Relaxed structures from a DFT study of Al(C2H5)Cl adsorbed on Al/Sc-terminated Al3Sc(111)

They can include metastable forms and reference structures, such as a clean host or a free molecule. Learned potentials proposed many of the starting structures, and made any amorphous part.

A slab (Al49C2ClH5Sc16), relaxed in rev-vdW-DF2 with the first 32 atoms held:
73
Lattice="11.5808 0 0 -5.7904 10.0292 0 0 0 25" pbc="T T F"
Sc 0 0 6
Al 2.895 0 6
Sc 5.79 0 6
Al 8.686 0 6
Al -1.448 2.507 6
Al 1.448 2.507 6
Al 4.343 2.507 6
Al 7.238 2.507 6
Sc -2.895 5.015 6
Al 0 5.015 6
Sc 2.895 5.015 6
Al 5.79 5.015 6
Al -4.343 7.522 6
Al -1.448 7.522 6
Al 1.448 7.522 6
Al 4.343 7.522 6
Al 1.448 0.836 8.364
Al 4.343 0.836 8.364
Al 7.238 0.836 8.364
Al 10.133 0.836 8.364
Sc 0 3.343 8.364
Al 2.895 3.343 8.364
Sc 5.79 3.343 8.364
Al 8.686 3.343 8.364
Al -1.448 5.85 8.364
Al 1.448 5.85 8.364
Al 4.343 5.85 8.364
Al 7.238 5.85 8.364
Sc -2.895 8.358 8.364
Al 0 8.358 8.364
Sc 2.895 8.358 8.364
Al 5.79 8.358 8.364
Sc 2.888 1.675 10.715
Sc 8.691 1.67 10.706
Sc -0.004 6.688 10.71
Sc 5.785 6.696 10.713
Al -0.001 1.71 10.768
Al 5.788 1.703 10.809
Al -1.426 4.171 10.758
Al 1.416 4.168 10.763
Al 4.365 4.178 10.763
Al 7.21 4.179 10.758
Al -2.896 6.732 10.774
Al 2.887 6.734 10.776
Al -4.32 9.182 10.762
Al -1.456 9.188 10.79
Al 1.444 9.191 10.786
Al 4.31 9.178 10.768
Al 7.358 2.507 13.148
Sc -2.895 5.018 13.065
Sc 2.888 5.021 13.066
Sc 5.786 10.025 13.057
Al -1.408 2.535 13.222
Al 1.406 2.526 13.239
Al 4.228 2.517 13.174
Al 5.781 4.988 13.195
Al -1.481 7.512 13.22
Al 1.477 7.523 13.209
Al -2.942 9.976 13.176
Al 2.93 9.974 13.175
Sc 5.786 0.026 13.257
Al -0.011 5.001 13.251
Al -4.333 7.529 13.251
Al 4.331 7.525 13.264
Al 5.814 2.235 15.268
Cl 5.797 0.035 15.883
H 7.582 4.749 16.126
H 5.214 4.168 16.815
C 6.01 3.405 16.852
H 8.204 3.342 17.013
C 7.385 4.078 16.98
H 5.803 2.78 17.737
H 7.454 4.691 17.893

A slab (Al49C2ClH5Sc16), relaxed in rev-vdW-DF2 with the first 32 atoms held:
73
Lattice="11.5808 0 0 -5.7904 10.0292 0 0 0 25" pbc="T T F"
Sc 0 0 6
Al 2.895 0 6
Sc 5.79 0 6
Al 8.686 0 6
Al -1.448 2.507 6
Al 1.448 2.507 6
Al 4.343 2.507 6
Al 7.238 2.507 6
Sc -2.895 5.015 6
Al 0 5.015 6
Sc 2.895 5.015 6
Al 5.79 5.015 6
Al -4.343 7.522 6
Al -1.448 7.522 6
Al 1.448 7.522 6
Al 4.343 7.522 6
Al 1.448 0.836 8.364
Al 4.343 0.836 8.364
Al 7.238 0.836 8.364
Al 10.133 0.836 8.364
Sc 0 3.343 8.364
Al 2.895 3.343 8.364
Sc 5.79 3.343 8.364
Al 8.686 3.343 8.364
Al -1.448 5.85 8.364
Al 1.448 5.85 8.364
Al 4.343 5.85 8.364
Al 7.238 5.85 8.364
Sc -2.895 8.358 8.364
Al 0 8.358 8.364
Sc 2.895 8.358 8.364
Al 5.79 8.358 8.364
Sc 2.895 1.684 10.705
Sc 8.683 1.682 10.707
Sc -0.004 6.687 10.706
Sc 5.789 6.689 10.711
Al -0.002 1.678 10.805
Al 5.789 1.716 10.768
Al -1.424 4.168 10.768
Al 1.415 4.165 10.775
Al 4.364 4.172 10.763
Al 7.211 4.168 10.766
Al -2.884 6.712 10.754
Al 2.879 6.715 10.755
Al -4.336 9.196 10.802
Al -1.483 9.181 10.773
Al 1.469 9.184 10.764
Al 4.329 9.193 10.803
Sc 5.788 0.012 13.056
Sc -2.897 5.023 13.069
Sc 2.894 5.021 13.065
Al 2.935 0.001 13.189
Al -1.434 2.563 13.198
Al 1.443 2.55 13.213
Al 5.784 5.01 13.196
Al -4.251 7.532 13.153
Al -1.436 7.534 13.24
Al 1.441 7.541 13.228
Al 4.248 7.523 13.158
Al 2.838 10.025 13.18
Al 4.361 2.541 13.258
Al 7.222 2.528 13.264
Al -0.005 5.005 13.253
Sc 5.79 10.018 13.278
Al 5.795 7.816 15.313
Cl 11.573 0.002 15.881
H 4.894 4.899 16.436
H 6.662 4.885 16.424
C 5.784 5.283 16.959
C 5.797 6.812 17.016
H 4.923 7.19 17.577
H 6.683 7.176 17.568
H 5.787 4.84 17.968

A slab (Al49C2ClH5Sc16), relaxed in rev-vdW-DF2 with the first 32 atoms held:
73
Lattice="11.5808 0 0 -5.7904 10.0292 0 0 0 25" pbc="T T F"
Sc 0 0 6
Al 2.895 0 6
Sc 5.79 0 6
Al 8.686 0 6
Al -1.448 2.507 6
Al 1.448 2.507 6
Al 4.343 2.507 6
Al 7.238 2.507 6
Sc -2.895 5.015 6
Al 0 5.015 6
Sc 2.895 5.015 6
Al 5.79 5.015 6
Al -4.343 7.522 6
Al -1.448 7.522 6
Al 1.448 7.522 6
Al 4.343 7.522 6
Al 1.448 0.836 8.364
Al 4.343 0.836 8.364
Al 7.238 0.836 8.364
Al 10.133 0.836 8.364
Sc 0 3.343 8.364
Al 2.895 3.343 8.364
Sc 5.79 3.343 8.364
Al 8.686 3.343 8.364
Al -1.448 5.85 8.364
Al 1.448 5.85 8.364
Al 4.343 5.85 8.364
Al 7.238 5.85 8.364
Sc -2.895 8.358 8.364
Al 0 8.358 8.364
Sc 2.895 8.358 8.364
Al 5.79 8.358 8.364
Sc 2.898 1.672 10.715
Sc 8.678 1.675 10.716
Sc -0.005 6.695 10.715
Sc 5.787 6.688 10.711
Al -0.002 1.706 10.813
Al 5.789 1.709 10.768
Al -1.427 4.179 10.758
Al 1.419 4.178 10.757
Al 4.365 4.17 10.756
Al 7.206 4.167 10.762
Al -2.902 6.735 10.774
Al 2.894 6.733 10.769
Al -4.346 9.192 10.784
Al -1.481 9.178 10.768
Al 1.47 9.182 10.762
Al 4.334 9.189 10.787
Sc 2.898 5.019 13.054
Sc 8.68 5.019 13.061
Sc -0.004 10.026 13.057
Sc -0.004 0.02 13.247
Al 1.566 2.511 13.185
Al 4.384 2.538 13.224
Al 7.199 2.526 13.24
Al 10.024 2.517 13.177
Al -0.006 4.982 13.185
Al -4.309 7.519 13.205
Al 1.46 7.531 13.249
Al 4.305 7.51 13.211
Al -2.861 9.972 13.177
Al 2.849 9.977 13.175
Al 5.782 5.001 13.251
Al -1.459 7.525 13.264
Al -0.002 2.183 15.291
Cl 5.777 10 15.863
H 1.017 5.07 16.395
H -0.75 5.164 16.368
C 0.105 4.731 16.913
C 0.023 3.205 16.982
H -0.882 2.888 17.531
H 0.874 2.795 17.554
H 0.113 5.183 17.918

A slab (Al49C2ClH5Sc16), relaxed in rev-vdW-DF2 with the first 32 atoms held:
73
Lattice="11.5808 0 0 -5.7904 10.0292 0 0 0 25" pbc="T T F"
Sc 0 0 6
Al 2.895 0 6
Sc 5.79 0 6
Al 8.686 0 6
Al -1.448 2.507 6
Al 1.448 2.507 6
Al 4.343 2.507 6
Al 7.238 2.507 6
Sc -2.895 5.015 6
Al 0 5.015 6
Sc 2.895 5.015 6
Al 5.79 5.015 6
Al -4.343 7.522 6
Al -1.448 7.522 6
Al 1.448 7.522 6
Al 4.343 7.522 6
Al 1.448 0.836 8.364
Al 4.343 0.836 8.364
Al 7.238 0.836 8.364
Al 10.133 0.836 8.364
Sc 0 3.343 8.364
Al 2.895 3.343 8.364
Sc 5.79 3.343 8.364
Al 8.686 3.343 8.364
Al -1.448 5.85 8.364
Al 1.448 5.85 8.364
Al 4.343 5.85 8.364
Al 7.238 5.85 8.364
Sc -2.895 8.358 8.364
Al 0 8.358 8.364
Sc 2.895 8.358 8.364
Al 5.79 8.358 8.364
Sc 2.892 1.671 10.711
Sc 8.675 1.669 10.707
Sc -0.002 6.689 10.706
Sc 5.779 6.68 10.705
Al -0.007 1.683 10.803
Al 5.786 1.7 10.766
Al -1.428 4.165 10.764
Al 1.415 4.178 10.754
Al 4.36 4.164 10.763
Al 7.199 4.158 10.768
Al -2.902 6.723 10.773
Al 2.89 6.722 10.775
Al -4.342 9.187 10.802
Al -1.464 9.171 10.754
Al 1.469 9.178 10.768
Al 4.337 9.192 10.805
Sc 2.889 5.012 13.065
Sc 8.673 5.011 13.056
Sc -0.008 10.026 13.07
Al 4.343 2.515 13.197
Al -1.473 2.559 13.18
Al 1.399 2.589 13.158
Al -0.02 5.011 13.228
Al -4.323 7.486 13.189
Al -1.453 7.506 13.24
Al 4.303 7.504 13.213
Al -2.858 9.945 13.154
Al 2.854 9.989 13.198
Sc 0.01 0.006 13.278
Al 7.212 2.511 13.264
Al 5.771 4.982 13.258
Al 1.453 7.531 13.253
Al 1.919 1.104 15.314
Cl 11.575 0.005 15.881
H 4.886 1.833 16.43
H 3.982 3.353 16.44
C 2.784 1.608 17.018
C 4.099 2.39 16.963
H 2.916 0.66 17.57
H 2.017 2.173 17.577
H 4.482 2.61 17.973

A slab (Al49C2ClH5Sc16), relaxed in rev-vdW-DF2 with the first 32 atoms held:
73
Lattice="11.5808 0 0 -5.7904 10.0292 0 0 0 25" pbc="T T F"
Sc 0 0 6
Al 2.895 0 6
Sc 5.79 0 6
Al 8.686 0 6
Al -1.448 2.507 6
Al 1.448 2.507 6
Al 4.343 2.507 6
Al 7.238 2.507 6
Sc -2.895 5.015 6
Al 0 5.015 6
Sc 2.895 5.015 6
Al 5.79 5.015 6
Al -4.343 7.522 6
Al -1.448 7.522 6
Al 1.448 7.522 6
Al 4.343 7.522 6
Al 1.448 0.836 8.364
Al 4.343 0.836 8.364
Al 7.238 0.836 8.364
Al 10.133 0.836 8.364
Sc 0 3.343 8.364
Al 2.895 3.343 8.364
Sc 5.79 3.343 8.364
Al 8.686 3.343 8.364
Al -1.448 5.85 8.364
Al 1.448 5.85 8.364
Al 4.343 5.85 8.364
Al 7.238 5.85 8.364
Sc -2.895 8.358 8.364
Al 0 8.358 8.364
Sc 2.895 8.358 8.364
Al 5.79 8.358 8.364
Sc 2.892 1.673 10.707
Sc 8.682 1.672 10.704
Sc -0.004 6.696 10.705
Sc 5.79 6.7 10.704
Al -0.017 1.7 10.756
Al 5.803 1.693 10.75
Al -1.427 4.17 10.764
Al 1.432 4.178 10.806
Al 4.348 4.184 10.798
Al 7.201 4.166 10.774
Al -2.897 6.73 10.767
Al 2.893 6.692 10.809
Al -4.322 9.185 10.765
Al -1.474 9.182 10.768
Al 1.47 9.182 10.773
Al 4.309 9.179 10.777
Sc -0.003 0.005 13.068
Sc 5.785 0.011 13.08
Al 4.445 2.527 13.115
Sc -2.898 5.028 13.056
Al -1.456 2.527 13.226
Al 1.35 2.509 13.164
Al 7.252 2.521 13.241
Al -0.056 5.013 13.18
Al 5.832 5.02 13.192
Al 1.459 7.575 13.206
Al 4.335 7.561 13.218
Al -2.907 10.025 13.193
Sc 2.894 4.998 13.284
Al -1.464 7.543 13.263
Al -4.325 7.554 13.258
Al 2.887 10.02 13.254
Al 2.948 2.764 15.289
Cl 2.885 4.964 15.901
H 4.483 0.069 16.073
H 5.355 1.411 16.846
C 4.453 0.782 16.916
C 3.166 1.619 16.893
H 2.282 0.963 16.967
H 4.535 0.189 17.841
H 3.129 2.294 17.765
